Relaxed surfaces of Hf3GaCo8 (R-3m)

Miller indices refer to the conventional cell with roughly a = 4.8 Å, c = 23.6 Å. A slab's termination, or an adsorbate's site, needn't be the most stable one. Unless it was free, the lattice is the bulk crystal's, which may come from another functional.

A (0001) slab (32 Co, 4 Ga and 12 Hf atoms), relaxed in r2SCAN:
48
Lattice="4.8113 0 0 0 8.3335 0 0 0 30.9699" pbc="T T F"
Ga 2.406 6.97 7.478
Hf 0 0.009 8.286
Hf 2.406 4.23 8.332
Co 2.406 0.072 9.523
Co 1.206 2.116 9.505
Co 3.606 2.116 9.505
Co 0 4.164 9.54
Co 1.178 6.253 9.536
Co 3.633 6.253 9.536
Hf 0 8.318 11.428
Co 0 2.775 11.52
Hf 2.406 4.176 11.454
Co 2.406 6.952 11.485
Co 2.406 1.415 11.567
Co 0 5.586 11.574
Co 1.179 2.107 13.471
Co 3.633 2.107 13.471
Co 0 4.14 13.469
Co 1.237 6.265 13.47
Co 3.574 6.265 13.47
Co 2.406 8.306 13.46
Hf 0 8.33 14.731
Hf 2.406 4.169 14.757
Ga 2.406 1.388 15.485
Ga 0 5.555 15.485
Hf 0 2.78 16.239
Hf 2.406 6.941 16.213
Co 1.179 0.67 17.5
Co 3.633 0.67 17.5
Co 2.406 2.804 17.509
Co 1.237 4.846 17.5
Co 3.574 4.846 17.5
Co 0 6.971 17.501
Co 2.406 1.364 19.403
Co 0 5.527 19.396
Co 0 0.003 19.45
Hf 0 2.794 19.541
Co 2.406 4.16 19.485
Hf 2.406 6.936 19.515
Co 2.406 2.706 21.447
Co 1.178 4.858 21.433
Co 3.633 4.858 21.433
Co 0 6.948 21.43
Co 1.206 0.662 21.464
Co 3.606 0.662 21.464
Hf 2.406 6.881 22.638
Hf 0 2.769 22.684
Ga 2.406 4.142 23.492

A (0001) slab (16 Co, 2 Ga and 6 Hf atoms, net moment 0.2 μB), relaxed in r2SCAN with the first 9 atoms held:
24
Lattice="4.8113 0 0 -2.4057 4.1667 0 0 0 30.241" pbc="T T F"
Co -1.171 2.102 13.464
Co 1.171 2.102 13.464
Co 0 4.13 13.464
Hf 0 0 14.756
Ga 2.406 1.389 15.485
Hf 0 2.778 16.214
Co 1.171 0.676 17.506
Co 3.64 0.676 17.506
Co 2.406 2.814 17.506
Ga 0 2.778 7.495
Hf 0 0 8.268
Co 2.406 0.033 9.529
Co 1.232 2.067 9.529
Co 3.58 2.067 9.529
Co 0 2.778 11.437
Hf 0 0 11.456
Co 2.406 1.389 11.586
Co 0 0 19.43
Co 2.406 1.389 19.413
Hf 0 2.778 19.54
Co 1.204 0.695 21.465
Co 3.608 0.695 21.465
Co 2.406 2.777 21.465
Hf 0 2.778 22.626

A (01-12) slab (48 Co, 6 Ga and 18 Hf atoms), relaxed in r2SCAN with the first 24 atoms held:
72
Lattice="4.8113 0 0 0 16.9086 0 0 0 26.1238" pbc="T T F"
Ga 0 2.858 11.435
Hf 2.406 7.085 11.435
Ga 0 11.312 11.435
Hf 2.406 15.54 11.435
Co 0 0.481 12.118
Co 0 8.935 12.118
Hf 2.406 1.713 12.508
Hf 2.406 10.168 12.508
Co 0 6.555 12.721
Co 0 15.009 12.721
Co 1.235 4.533 12.773
Co 3.577 4.533 12.773
Co 1.235 12.987 12.773
Co 3.577 12.987 12.773
Co 1.171 8.269 14.034
Co 3.64 8.269 14.034
Co 1.171 16.723 14.034
Co 3.64 16.723 14.034
Co 2.406 6.247 14.085
Co 2.406 14.701 14.085
Hf 0 2.634 14.298
Hf 0 11.088 14.298
Co 2.406 3.866 14.688
Co 2.406 12.32 14.688
Ga 2.406 4.219 7.419
Ga 2.406 12.674 7.419
Hf 0 0.005 8.006
Hf 0 8.46 8.006
Co 2.406 1.878 8.131
Co 2.406 10.333 8.131
Hf 0 3.22 8.524
Hf 0 11.674 8.524
Co 1.19 5.847 8.753
Co 3.621 5.847 8.753
Co 1.19 14.301 8.753
Co 3.621 14.301 8.753
Co 2.406 7.886 8.978
Co 2.406 16.34 8.978
Co 1.223 1.196 10.072
Co 3.588 1.196 10.072
Co 1.223 9.651 10.072
Co 3.588 9.651 10.072
Hf 2.406 3.998 10.342
Co 0 7.475 10.254
Hf 2.406 12.452 10.342
Co 0 15.929 10.254
Co 0 5.21 10.739
Co 0 13.664 10.739
Hf 0 5.762 15.324
Hf 0 14.216 15.324
Ga 2.406 1.473 15.374
Ga 2.406 9.927 15.374
Co 2.406 7.567 16.063
Co 2.406 16.022 16.063
Hf 0 0.404 16.501
Hf 0 8.858 16.501
Co 1.213 3.129 16.748
Co 3.598 3.129 16.748
Co 1.213 11.584 16.748
Co 3.598 11.584 16.748
Co 2.406 5.269 16.761
Co 2.406 13.723 16.761
Co 0 4.852 17.759
Co 0 13.307 17.759
Co 1.167 6.969 17.975
Co 3.644 6.969 17.975
Co 1.167 15.424 17.975
Co 3.644 15.424 17.975
Hf 2.406 1.056 18.204
Hf 2.406 9.511 18.204
Co 0 2.213 18.482
Co 0 10.668 18.482

A (10-11) slab (48 Co, 6 Ga and 18 Hf atoms), relaxed in r2SCAN with the first 24 atoms held:
72
Lattice="4.8113 0 0 0 16.2096 0 0 0 26.4928" pbc="T T F"
Co 0 0.875 11.605
Co 2.406 8.98 11.605
Co 1.171 3.01 11.92
Co 3.64 3.01 11.92
Co 1.235 11.115 11.92
Co 3.577 11.115 11.92
Ga 2.406 5.123 12.276
Ga 0 13.228 12.276
Co 1.171 7.237 12.632
Co 3.64 7.237 12.632
Co 1.235 15.342 12.632
Co 3.577 15.342 12.632
Co 2.406 1.267 12.947
Co 0 9.372 12.947
Hf 0 4.643 13.769
Hf 2.406 12.748 13.769
Co 2.406 3.377 14.027
Co 0 11.482 14.027
Hf 0 1.428 14.328
Hf 2.406 9.533 14.328
Co 0 7.584 14.63
Co 2.406 15.689 14.63
Hf 2.406 6.318 14.888
Hf 0 14.422 14.888
Co 2.406 0.195 7.868
Co 1.229 2.238 7.865
Co 3.582 2.238 7.865
Ga 0 4.388 7.925
Co 0 8.299 7.868
Co 1.176 10.343 7.865
Co 3.635 10.343 7.865
Ga 2.406 12.493 7.925
Co 1.217 6.392 8.57
Co 3.594 6.392 8.57
Co 1.189 14.497 8.57
Co 3.623 14.497 8.57
Co 0 0.465 8.897
Co 2.406 8.57 8.897
Hf 2.406 3.984 9.48
Hf 0 12.089 9.48
Co 0 2.69 9.899
Co 2.406 10.795 9.899
Hf 2.406 0.766 10.324
Hf 0 8.871 10.324
Co 2.406 6.871 10.543
Co 0 14.976 10.543
Hf 0 5.54 10.756
Hf 2.406 13.645 10.756
Co 2.406 1.629 15.572
Co 0 9.734 15.572
Co 1.227 3.75 16.051
Co 3.585 3.75 16.051
Co 1.179 11.855 16.051
Co 3.633 11.855 16.051
Ga 0 5.842 16.386
Ga 2.406 13.946 16.386
Co 1.211 7.953 16.764
Co 3.601 7.953 16.764
Co 1.195 16.058 16.764
Co 3.616 16.058 16.764
Co 0 1.968 16.984
Co 2.406 10.073 16.984
Hf 2.406 5.355 17.884
Hf 0 13.46 17.884
Hf 2.406 2.063 18.059
Hf 0 10.168 18.059
Co 0 4.131 18.205
Co 2.406 12.235 18.205
Co 0 0.213 18.735
Co 2.406 8.318 18.735
Hf 0 7.019 18.915
Hf 2.406 15.124 18.915

A (01-15) slab (64 Co, 8 Ga and 24 Hf atoms), relaxed in r2SCAN:
96
Lattice="4.8113 0 0 0 21.1647 0 0 0 27.5761" pbc="T T F"
Co 1.226 18.39 7.81
Co 3.585 18.39 7.81
Co 1.158 7.731 7.965
Co 3.654 7.731 7.965
Hf 0 20.977 8.024
Hf 0 5.372 8.517
Hf 2.406 16.084 8.52
Co 2.406 1.425 8.791
Ga 2.406 3.828 8.783
Co 0 9.63 8.755
Ga 0 14.527 8.755
Co 2.406 20.154 8.762
Co 0 12.145 9.037
Co 2.406 6.321 9.302
Co 0 16.952 9.267
Co 2.406 8.863 9.608
Hf 0 2.497 9.669
Hf 2.406 13.142 9.655
Co 0 19.212 9.76
Co 1.217 0.144 10.408
Co 3.594 0.144 10.408
Co 1.196 10.758 10.406
Co 3.615 10.758 10.406
Hf 0 7.768 10.625
Hf 2.406 18.362 10.776
Co 1.186 4.975 10.862
Co 3.625 4.975 10.862
Co 1.215 15.584 10.86
Co 3.597 15.584 10.86
Hf 2.406 2.67 11.604
Hf 0 13.26 11.584
Co 2.406 6.888 11.71
Co 0 17.477 11.709
Co 2.406 9.303 11.995
Co 0 19.889 12.007
Ga 0 1.205 12.222
Ga 2.406 11.805 12.236
Co 0 3.667 12.426
Co 2.406 14.249 12.413
Co 0 6.01 12.824
Hf 0 10.31 12.807
Co 2.406 16.586 12.814
Hf 2.406 20.896 12.794
Co 1.222 7.936 13.508
Co 3.59 7.936 13.508
Co 1.174 18.52 13.53
Co 3.637 18.52 13.53
Hf 2.406 5.089 13.819
Hf 0 15.72 13.757
Co 1.232 2.289 14.047
Co 3.58 2.289 14.047
Co 1.184 12.874 14.068
Co 3.627 12.874 14.068
Co 0 4.223 14.763
Hf 2.406 10.499 14.769
Co 2.406 14.799 14.754
Hf 0 21.078 14.783
Co 0 6.56 15.163
Co 2.406 17.143 15.151
Ga 0 9.005 15.34
Ga 2.406 19.604 15.354
Co 2.406 0.92 15.57
Co 0 11.507 15.581
Co 2.406 3.333 15.867
Co 0 13.922 15.866
Hf 2.406 7.55 15.993
Hf 0 18.139 15.973
Co 1.191 5.225 16.716
Co 3.621 5.225 16.716
Co 1.22 15.834 16.714
Co 3.592 15.834 16.714
Hf 0 2.448 16.801
Hf 2.406 13.041 16.952
Co 1.21 10.051 17.171
Co 3.602 10.051 17.171
Co 1.188 20.666 17.169
Co 3.623 20.666 17.169
Co 2.406 1.597 17.816
Hf 0 7.667 17.922
Hf 2.406 18.313 17.907
Co 0 11.946 17.968
Co 2.406 3.857 18.309
Co 0 14.488 18.275
Co 2.406 8.664 18.539
Co 0 0.656 18.815
Ga 2.406 6.282 18.821
Co 2.406 11.179 18.821
Ga 0 16.982 18.794
Co 0 19.384 18.786
Hf 0 4.726 19.057
Hf 2.406 15.438 19.059
Co 1.248 13.079 19.611
Co 3.563 13.079 19.611
Hf 2.406 20.997 19.553
Co 1.179 2.419 19.767
Co 3.632 2.419 19.767
